Relaxed surfaces of LaTi6N9 (P-31m)

Miller indices refer to the conventional cell with roughly a = 5.2 Å, c = 8.2 Å. A slab's termination, or an adsorbate's site, needn't be the most stable one. Unless it was free, the lattice is the bulk crystal's, which may come from another functional.

A (0001) slab (4 La, 36 N and 24 Ti atoms), relaxed in r2SCAN:
64
Lattice="5.1965 0 0 0 9.0006 0 0 0 32.4461" pbc="T T F"
La 5.161 0 8.214
N 3.527 0 9.744
N 0.839 1.411 9.721
N 0.869 4.5 9.75
N 0.839 7.59 9.721
N 3.47 2.96 9.787
N 3.47 6.041 9.787
Ti 1.734 3.03 10.581
Ti 4.314 4.5 10.581
Ti 1.734 5.97 10.581
Ti 1.769 0 10.799
Ti 4.302 1.57 10.794
Ti 4.302 7.431 10.794
N 2.618 1.477 12.027
N 0.003 2.983 12.007
N 2.574 4.5 11.97
N 0.003 6.017 12.007
N 2.618 7.523 12.027
N 0.05 0 12.078
Ti 3.468 3 13.33
Ti 0.859 4.5 13.266
Ti 3.468 6.001 13.33
Ti 3.469 0 13.407
Ti 0.876 1.506 13.365
Ti 0.876 7.494 13.365
N 4.294 4.5 14.249
N 1.7 0 14.332
N 4.361 1.473 14.312
N 1.765 3.051 14.265
N 1.765 5.95 14.265
N 4.361 7.528 14.312
La 2.567 4.5 16.185
La 0.032 0 16.261
N 3.433 3.027 18.134
N 0.899 4.5 18.115
N 3.433 5.973 18.134
N 3.501 0 18.197
N 0.833 1.45 18.182
N 0.833 7.551 18.182
Ti 4.326 4.5 19.039
Ti 4.327 1.5 19.116
Ti 1.722 2.994 19.081
Ti 1.722 6.007 19.081
Ti 4.327 7.5 19.116
Ti 1.739 0 19.181
N 2.595 1.517 20.439
N 5.176 3.023 20.419
N 2.548 4.5 20.368
N 5.176 5.978 20.419
N 2.595 7.483 20.439
N 0.025 0 20.476
Ti 0.829 4.5 21.647
Ti 3.493 2.93 21.652
Ti 3.493 6.07 21.652
Ti 3.481 0 21.865
Ti 0.865 1.47 21.865
Ti 0.865 7.531 21.865
N 1.729 0 22.696
N 4.325 1.541 22.659
N 1.759 3.09 22.725
N 4.268 4.5 22.702
N 1.759 5.911 22.725
N 4.325 7.46 22.659
La 2.634 4.5 24.232

A (0001) slab (2 La, 18 N and 12 Ti atoms), relaxed in r2SCAN with the first 13 atoms held:
32
Lattice="5.1965 0 0 -2.5983 4.5003 0 0 0 30.514" pbc="T T F"
N 1.688 0 12.359
N -0.844 1.462 12.359
N 1.754 3.039 12.359
La 0 0 14.291
N 3.509 0 16.223
N 0.844 1.462 16.223
N -1.754 3.039 16.223
Ti 1.744 0 17.167
Ti -0.872 1.511 17.167
Ti 1.726 2.99 17.167
N 0 0 18.492
N 2.598 1.5 18.492
N 0 3 18.492
N 3.462 0 7.907
N 0.867 1.502 7.907
N -1.731 2.998 7.907
Ti 1.727 0 8.706
Ti -0.864 1.496 8.706
Ti 1.735 3.004 8.706
N 0 0 10.127
N 2.598 1.5 10.145
N 0 3 10.145
Ti 3.445 0 11.378
Ti 0.876 1.516 11.378
Ti -1.723 2.984 11.378
Ti 3.437 0 19.755
Ti 0.88 1.524 19.755
Ti -1.718 2.976 19.755
N 1.663 0 20.819
N -0.831 1.44 20.819
N 1.767 3.06 20.819
La 0 0 22.383

A (11-22) slab (5 La, 45 N and 30 Ti atoms), relaxed in r2SCAN:
80
Lattice="9.0006 0 0 0 9.88 0 0 0 25.0762" pbc="T T F"
N 1.419 2.132 7.84
N 7.582 2.132 7.84
N 4.5 2.187 7.969
La 0 0.192 8.122
Ti 2.966 3.274 8.103
Ti 6.035 3.274 8.103
N 4.5 4.965 8.088
Ti 0 3.346 8.171
N 1.495 4.953 8.177
N 7.506 4.953 8.177
Ti 3.032 6.371 8.345
Ti 5.969 6.371 8.345
Ti 0 6.376 8.389
N 1.47 7.738 8.391
N 4.5 7.65 8.43
N 7.531 7.738 8.391
N 3.031 3.405 10.053
N 5.969 3.405 10.053
N 0 3.454 10.144
La 4.5 1.299 10.179
Ti 1.535 4.655 10.308
Ti 7.466 4.655 10.308
N 0 6.317 10.304
N 3.007 6.27 10.291
N 5.994 6.27 10.291
Ti 1.511 7.947 10.293
Ti 4.5 7.86 10.315
Ti 7.49 7.947 10.293
Ti 4.5 4.654 10.382
N 0 9.166 10.527
N 3.033 9.148 10.617
N 5.968 9.148 10.617
N 1.458 4.844 12.25
N 7.542 4.844 12.25
N 4.5 4.873 12.304
La 0 2.733 12.538
Ti 0 6.116 12.529
Ti 2.985 6.112 12.528
Ti 6.015 6.112 12.528
N 1.498 7.673 12.538
N 4.5 7.673 12.538
N 7.503 7.673 12.538
Ti 0 9.231 12.548
Ti 2.985 9.234 12.548
Ti 6.015 9.234 12.548
N 1.458 0.623 12.826
N 4.5 0.593 12.772
N 7.542 0.623 12.826
N 0 6.18 14.549
N 3.033 6.199 14.459
N 5.968 6.199 14.459
Ti 4.5 0.812 14.694
Ti 1.535 0.812 14.768
Ti 7.466 0.812 14.768
Ti 1.511 7.4 14.783
Ti 7.49 7.4 14.783
Ti 4.5 7.486 14.761
N 0 9.029 14.772
N 3.007 9.076 14.785
N 5.994 9.076 14.785
N 0 2.012 14.932
La 4.5 4.168 14.897
N 3.031 2.061 15.024
N 5.969 2.061 15.024
N 4.5 7.696 16.647
N 1.47 7.608 16.685
N 7.531 7.608 16.685
Ti 0 8.97 16.687
Ti 3.032 8.975 16.732
Ti 5.969 8.975 16.732
N 1.495 0.514 16.899
N 7.506 0.514 16.899
Ti 0 2.12 16.905
N 4.5 0.501 16.988
Ti 2.966 2.192 16.974
Ti 6.035 2.192 16.974
La 0 5.274 16.954
N 4.5 3.28 17.107
N 1.419 3.334 17.236
N 7.582 3.334 17.236

A (11-23) slab (6 La, 54 N and 36 Ti atoms), relaxed in r2SCAN with the first 34 atoms held:
96
Lattice="9.0006 0 0 -4.5003 11.4617 0 0 0 26.4228" pbc="T T F"
La 0 0 10.983
N 0 9.426 11.63
Ti -1.511 8.179 11.674
Ti 1.511 8.179 11.674
Ti 4.5 8.166 11.661
N -3.039 9.471 11.678
N 3.039 9.471 11.678
N 0 6.614 11.936
N 3 6.614 11.936
N 6 6.614 11.936
N 0 3.803 12.242
N 3.039 3.757 12.193
N 5.962 3.757 12.193
Ti -1.511 5.05 12.197
Ti 1.511 5.05 12.197
Ti 4.5 5.062 12.211
La 4.5 1.767 12.888
N 4.5 11.193 13.535
Ti -2.99 9.946 13.579
Ti 0 9.933 13.566
Ti 2.99 9.946 13.579
N -1.462 11.238 13.583
N 1.462 11.238 13.583
N -1.5 8.381 13.841
N 1.5 8.381 13.841
N 4.5 8.381 13.841
N -1.462 5.524 14.098
N 1.462 5.524 14.098
N 4.5 5.57 14.146
Ti 0 6.829 14.116
Ti 2.99 6.817 14.102
Ti 6.011 6.817 14.102
La 0 3.534 14.793
N 4.5 1.498 15.44
N 0 5.792 7.928
N 2.987 5.782 7.897
N 6.013 5.782 7.897
Ti -1.49 4.544 8.097
Ti 1.49 4.544 8.097
Ti 4.5 4.579 8.12
N 0 3.054 8.181
N 3 3.067 8.245
N 6.001 3.067 8.245
N 3.085 0.248 8.41
N 5.916 0.248 8.41
Ti 1.526 1.401 8.476
Ti 7.474 1.401 8.476
Ti 4.5 1.507 8.502
N 0 0.305 8.619
La 0 9.866 9.009
Ti 3.007 6.507 9.648
Ti 5.994 6.507 9.648
Ti 0 6.427 9.708
N -1.459 7.741 9.799
N 1.459 7.741 9.799
N 4.5 7.689 9.809
N -1.489 4.816 10.041
N 1.489 4.816 10.041
N 4.5 4.868 10.03
Ti 0 3.229 10.332
Ti 2.971 3.205 10.298
Ti 6.03 3.205 10.298
N 1.472 1.941 10.362
N 7.529 1.941 10.362
N 4.5 1.987 10.436
Ti 0 0.273 15.409
Ti 2.977 0.302 15.441
Ti 6.023 0.302 15.441
N 1.463 1.568 15.488
N 7.538 1.568 15.488
N -3.001 10.166 15.799
N 0 10.186 15.764
N 3.001 10.166 15.799
Ti -1.565 8.555 15.97
Ti 1.565 8.555 15.97
N 3.01 7.278 16.051
N 5.991 7.278 16.051
N 0 7.352 16.127
Ti 4.5 8.517 16.085
La 4.5 4.996 16.558
N 0 3.209 17.301
Ti 4.5 1.973 17.36
Ti 1.518 2.083 17.358
Ti 7.483 2.083 17.358
N 3.078 3.229 17.434
N 5.923 3.229 17.434
Ti 0 10.489 17.639
N 0 0.412 17.688
N 3.008 0.392 17.657
N 5.993 0.392 17.657
Ti -3.038 10.432 17.715
Ti 3.038 10.432 17.715
N 4.5 9.176 17.92
N -1.44 9.052 17.95
N 1.44 9.052 17.95
La 0 7.336 18.401
